Relaxed crystal structures

Ba2La2Se5 (Cmce), relaxed in r2SCAN+rVV10:
{"group": "Cmce", "cell": {"a": 15.768, "b": 8.296, "c": 8.306}, "sites": [["Ba", "8d", 0.2, 0, 0], ["La", "8f", 0, 0.1594, 0.3401], ["Se", "4a", 0, 0, 0], ["Se", "16g", 0.1266, 0.1526, 0.6508]]}

Ba2La2Se5 (Cmcm), relaxed in r2SCAN+rVV10:
{"group": "Cmcm", "cell": {"a": 4.388, "b": 14.963, "c": 18.39}, "sites": [["Ba", "4a", 0, 0, 0], ["Ba", "4c", 0, 0.516, 0.25], ["La", "8f", 0, 0.2681, 0.111], ["Se", "4c", 0, 0.1728, 0.25], ["Se", "8f", 0, 0.3509, 0.5483], ["Se", "8f", 0, 0.1045, 0.6491]]}

Ba2YAg5S6 (C2/m), relaxed in r2SCAN+rVV10:
{"group": "C2/m", "cell": {"a": 13.824, "b": 4.163, "c": 11.146, "beta": 94.7}, "sites": [["Ag", "2a", 0, 0, 0], ["Ag", "4i", 0.0202, 0, 0.2526], ["Ag", "4i", 0.3567, 0, 0.0421], ["Ba", "4i", 0.2532, 0, 0.7046], ["Y", "2d", 0, 0.5, 0.5], ["S", "4i", 0.1267, 0, 0.4533], ["S", "4i", 0.1597, 0, 0.1003], ["S", "4i", 0.4138, 0, 0.2668]]}

Ba2Sr5B4S13 (C2/c), relaxed in r2SCAN+rVV10:
{"group": "C2/c", "cell": {"a": 9.836, "b": 23.28, "c": 9.821, "beta": 90.09}, "sites": [["Ba", "4e", 0, 0.0096, 0.25], ["Ba", "4e", 0, 0.3298, 0.25], ["Sr", "4e", 0, 0.5015, 0.25], ["Sr", "8f", 0.1075, 0.1716, 0.9746], ["Sr", "8f", 0.2251, 0.3271, 0.6428], ["B", "8f", 0.0974, 0.3834, 0.9281], ["B", "8f", 0.1788, 0.1148, 0.6516], ["S", "4e", 0, 0.1994, 0.25], ["S", "8f", 0.0512, 0.4192, 0.5049], ["S", "8f", 0.095, 0.0772, 0.5137], ["S", "8f", 0.1006, 0.3041, 0.9321], ["S", "8f", 0.1811, 0.1943, 0.6502], ["S", "8f", 0.2339, 0.4217, 0.8446], ["S", "8f", 0.2476, 0.0793, 0.8002]]}

Ba2LaAg5S6 (C2/m), relaxed in r2SCAN+rVV10:
{"group": "C2/m", "cell": {"a": 13.888, "b": 4.248, "c": 11.182, "beta": 94.23}, "sites": [["Ag", "2a", 0, 0, 0], ["Ag", "4i", 0.0214, 0, 0.2539], ["Ag", "4i", 0.3572, 0, 0.0355], ["Ba", "4i", 0.2501, 0, 0.7101], ["La", "2d", 0, 0.5, 0.5], ["S", "4i", 0.1338, 0, 0.4483], ["S", "4i", 0.1595, 0, 0.0992], ["S", "4i", 0.4157, 0, 0.2566]]}
